Relaxed structures: Fr2ScInCl6

Films of Fr2ScInCl6 with (110) faces were cut to different thicknesses. Each has the bulk's composition, and bare surfaces. Indices refer to the conventional cell of the ordered crystal (Fm-3m). The in-plane lattice was held at the bulk's, and all atoms relaxed.

The (110) surface of Fr2ScInCl6 (Fm-3m), 7.7 Å film, relaxed in HSE06 (VASP):
20
Lattice="7.881 0 0 0 11.1454 0 0 0 20.3572" pbc="T T F"
Cl 2.114 5.573 6.886
Cl 5.767 5.573 6.886
In 3.94 0 8.023
Fr 0 3.105 8.341
Fr 0 8.041 8.341
Sc 3.94 5.573 8.449
Cl 3.94 3.061 8.579
Cl 3.94 8.085 8.579
Cl 1.768 0 9.92
Cl 6.113 0 9.92
Cl 2.172 5.573 10.438
Cl 5.709 5.573 10.438
Cl 0 2.512 11.778
Cl 0 8.633 11.778
Sc 0 0 11.909
Fr 3.94 2.468 12.016
Fr 3.94 8.677 12.016
In 0 5.573 12.334
Cl 1.826 0 13.471
Cl 6.055 0 13.471

The (110) surface of Fr2ScInCl6 (Fm-3m), 7.7 Å film, relaxed in PBEsol (VASP):
20
Lattice="7.7128 0 0 0 10.9076 0 0 0 20.3572" pbc="T T F"
Cl 2.033 5.454 6.909
Cl 5.68 5.454 6.909
In 3.856 0 8.04
Fr 0 3.032 8.408
Sc 3.856 5.454 8.446
Fr 0 7.876 8.408
Cl 3.856 2.96 8.576
Cl 3.856 7.947 8.576
Cl 1.743 0 9.929
Cl 5.97 0 9.929
Cl 2.114 5.454 10.428
Cl 5.599 5.454 10.428
Cl 0 2.494 11.781
Cl 0 8.414 11.781
Sc 0 0 11.911
Fr 3.856 2.422 11.949
Fr 3.856 8.485 11.949
In 0 5.454 12.317
Cl 1.824 0 13.448
Cl 5.889 0 13.448

The (110) surface of Fr2ScInCl6 (Fm-3m), 7.7 Å film, relaxed in r2SCAN (VASP):
20
Lattice="7.8083 0 0 0 11.0426 0 0 0 20.3572" pbc="T T F"
Cl 2.087 5.521 6.868
Cl 5.722 5.521 6.868
In 3.904 0 8.02
Fr 0 3.05 8.337
Fr 0 7.993 8.337
Sc 3.904 5.521 8.441
Cl 3.904 3.011 8.586
Cl 3.904 8.031 8.586
Cl 1.787 0 9.935
Cl 6.021 0 9.935
Cl 2.117 5.521 10.423
Cl 5.691 5.521 10.423
Cl 0 2.51 11.771
Cl 0 8.532 11.771
Sc 0 0 11.916
Fr 3.904 2.472 12.021
Fr 3.904 8.571 12.021
In 0 5.521 12.337
Cl 1.818 0 13.489
Cl 5.991 0 13.489

The (110) surface of Fr2ScInCl6 (Fm-3m), 11.6 Å film, relaxed in HSE06 (VASP):
30
Lattice="7.881 0 0 0 11.1454 0 0 0 24.2136" pbc="T T F"
Cl 2.094 5.573 6.604
Cl 5.787 5.573 6.604
Sc 3.94 5.573 8.15
In 3.94 0 8.242
Cl 3.94 3.035 8.384
Fr 0 3.207 8.35
Fr 0 7.939 8.35
Cl 3.94 8.11 8.384
Cl 2.211 5.573 10.067
Cl 5.67 5.573 10.067
Cl 1.778 0 10.3
Cl 6.103 0 10.3
Sc 0 0 12.107
Cl 0 2.467 12.107
Fr 3.94 2.919 12.107
In 0 5.573 12.107
Fr 3.94 8.227 12.107
Cl 0 8.678 12.107
Cl 1.778 0 13.914
Cl 6.103 0 13.914
Cl 2.211 5.573 14.147
Cl 5.67 5.573 14.147
Cl 3.94 3.035 15.83
Cl 3.94 8.11 15.83
Fr 0 3.207 15.863
Fr 0 7.939 15.863
In 3.94 0 15.971
Sc 3.94 5.573 16.064
Cl 2.094 5.573 17.609
Cl 5.787 5.573 17.609

The (110) surface of Fr2ScInCl6 (Fm-3m), 11.6 Å film, relaxed in PBEsol (VASP):
30
Lattice="7.7128 0 0 0 10.9076 0 0 0 24.2136" pbc="T T F"
Cl 2.004 5.454 6.694
Cl 5.709 5.454 6.694
Sc 3.856 5.454 8.208
In 3.856 0 8.292
Cl 3.856 2.942 8.469
Fr 0 3.131 8.459
Fr 0 7.777 8.459
Cl 3.856 7.966 8.469
Cl 2.161 5.454 10.129
Cl 5.552 5.454 10.129
Cl 1.77 0 10.317
Cl 5.943 0 10.317
Sc 0 0 12.107
Cl 0 2.449 12.107
Fr 3.856 2.851 12.107
In 0 5.454 12.107
Fr 3.856 8.057 12.107
Cl 0 8.459 12.107
Cl 1.77 0 13.897
Cl 5.943 0 13.897
Cl 2.161 5.454 14.085
Cl 5.552 5.454 14.085
Cl 3.856 2.942 15.744
Cl 3.856 7.966 15.744
Fr 0 3.131 15.755
Fr 0 7.777 15.755
In 3.856 0 15.922
Sc 3.856 5.454 16.005
Cl 2.004 5.454 17.52
Cl 5.709 5.454 17.52

The (110) surface of Fr2ScInCl6 (Fm-3m), 11.6 Å film, relaxed in r2SCAN (VASP):
30
Lattice="7.8083 0 0 0 11.0426 0 0 0 24.2136" pbc="T T F"
Cl 2.051 5.521 6.628
Cl 5.758 5.521 6.628
In 3.904 0 8.225
Sc 3.904 5.521 8.169
Cl 3.904 2.982 8.426
Fr 0 3.137 8.396
Fr 0 7.906 8.396
Cl 3.904 8.06 8.426
Cl 2.183 5.521 10.096
Cl 5.625 5.521 10.096
Cl 1.79 0 10.301
Cl 6.019 0 10.301
Sc 0 0 12.107
Cl 0 2.464 12.107
Fr 3.904 2.874 12.107
In 0 5.521 12.107
Fr 3.904 8.169 12.107
Cl 0 8.578 12.107
Cl 1.79 0 13.913
Cl 6.019 0 13.913
Cl 2.183 5.521 14.118
Cl 5.625 5.521 14.118
Cl 3.904 2.982 15.787
Fr 0 3.137 15.818
Fr 0 7.906 15.818
Cl 3.904 8.06 15.787
In 3.904 0 15.989
Sc 3.904 5.521 16.044
Cl 2.051 5.521 17.586
Cl 5.758 5.521 17.586

The (110) surface of Fr2ScInCl6 (Fm-3m), 15.4 Å film, relaxed in HSE06 (VASP):
40
Lattice="7.881 0 0 0 11.1454 0 0 0 28.07" pbc="T T F"
Cl 2.118 5.573 6.708
Cl 5.763 5.573 6.708
In 3.94 0 8.017
Fr 0 3.172 8.301
Sc 3.94 5.573 8.281
Fr 0 7.973 8.301
Cl 3.94 3.045 8.491
Cl 3.94 8.101 8.491
Cl 1.755 0 9.952
Cl 6.126 0 9.952
Cl 2.188 5.573 10.212
Cl 5.693 5.573 10.212
Sc 0 0 11.797
Cl 0 2.488 11.842
Cl 0 8.658 11.842
Fr 3.94 2.856 12.122
Fr 3.94 8.289 12.122
In 0 5.573 12.225
Cl 1.776 0 13.518
Cl 6.105 0 13.518
Cl 2.164 5.573 14.552
Cl 5.717 5.573 14.552
In 3.94 0 15.845
Fr 0 2.716 15.948
Fr 0 8.429 15.948
Cl 3.94 3.085 16.228
Cl 3.94 8.061 16.228
Sc 3.94 5.573 16.273
Cl 1.752 0 17.858
Cl 6.129 0 17.858
Cl 2.185 5.573 18.118
Cl 5.696 5.573 18.118
Cl 0 2.528 19.579
Cl 0 8.617 19.579
Sc 0 0 19.789
Fr 3.94 2.401 19.769
Fr 3.94 8.745 19.769
In 0 5.573 20.053
Cl 1.822 0 21.362
Cl 6.059 0 21.362

The (110) surface of Fr2ScInCl6 (Fm-3m), 15.4 Å film, relaxed in PBEsol (VASP):
40
Lattice="7.7128 0 0 0 10.9076 0 0 0 28.07" pbc="T T F"
Cl 2.032 5.454 6.808
Cl 5.681 5.454 6.808
In 3.856 0 8.108
Sc 3.856 5.454 8.354
Fr 0 3.122 8.453
Fr 0 7.786 8.453
Cl 3.856 2.947 8.589
Cl 3.856 7.96 8.589
Cl 1.754 0 10.054
Cl 5.958 0 10.054
Cl 2.132 5.454 10.279
Cl 5.581 5.454 10.279
Sc 0 0 11.867
Cl 0 2.467 11.927
Cl 0 8.44 11.927
Fr 3.856 2.788 12.148
Fr 3.856 8.12 12.148
In 0 5.454 12.281
Cl 1.756 0 13.587
Cl 5.957 0 13.587
Cl 2.1 5.454 14.483
Cl 5.612 5.454 14.483
In 3.856 0 15.79
Fr 0 2.666 15.922
Fr 0 8.242 15.922
Cl 3.856 2.986 16.143
Cl 3.856 7.921 16.143
Sc 3.856 5.454 16.203
Cl 1.725 0 17.791
Cl 5.988 0 17.791
Cl 2.102 5.454 18.016
Cl 5.611 5.454 18.016
Cl 0 2.507 19.481
Cl 0 8.401 19.481
Fr 3.856 2.332 19.617
Fr 3.856 8.575 19.617
Sc 0 0 19.716
In 0 5.454 19.962
Cl 1.825 0 21.262
Cl 5.888 0 21.262

The (110) surface of Fr2ScInCl6 (Fm-3m), 15.4 Å film, relaxed in r2SCAN (VASP):
40
Lattice="7.8083 0 0 0 11.0426 0 0 0 28.07" pbc="T T F"
Cl 2.081 5.521 6.71
Cl 5.727 5.521 6.71
In 3.904 0 8.02
Fr 0 3.112 8.321
Sc 3.904 5.521 8.286
Fr 0 7.931 8.321
Cl 3.904 2.993 8.521
Cl 3.904 8.05 8.521
Cl 1.783 0 9.993
Cl 6.025 0 9.993
Cl 2.151 5.521 10.218
Cl 5.657 5.521 10.218
Sc 0 0 11.824
Cl 0 2.487 11.866
Cl 0 8.556 11.866
Fr 3.904 2.823 12.145
Fr 3.904 8.22 12.145
In 0 5.521 12.227
Cl 1.764 0 13.558
Cl 6.044 0 13.558
Cl 2.14 5.521 14.512
Cl 5.668 5.521 14.512
In 3.904 0 15.843
Fr 0 2.698 15.925
Fr 0 8.344 15.925
Cl 3.904 3.035 16.204
Sc 3.904 5.521 16.246
Cl 3.904 8.008 16.204
Cl 1.753 0 17.852
Cl 6.055 0 17.852
Cl 2.121 5.521 18.077
Cl 5.687 5.521 18.077
Cl 0 2.529 19.549
Cl 0 8.514 19.549
Fr 3.904 2.41 19.75
Fr 3.904 8.633 19.75
Sc 0 0 19.784
In 0 5.521 20.05
Cl 1.823 0 21.36
Cl 5.985 0 21.36
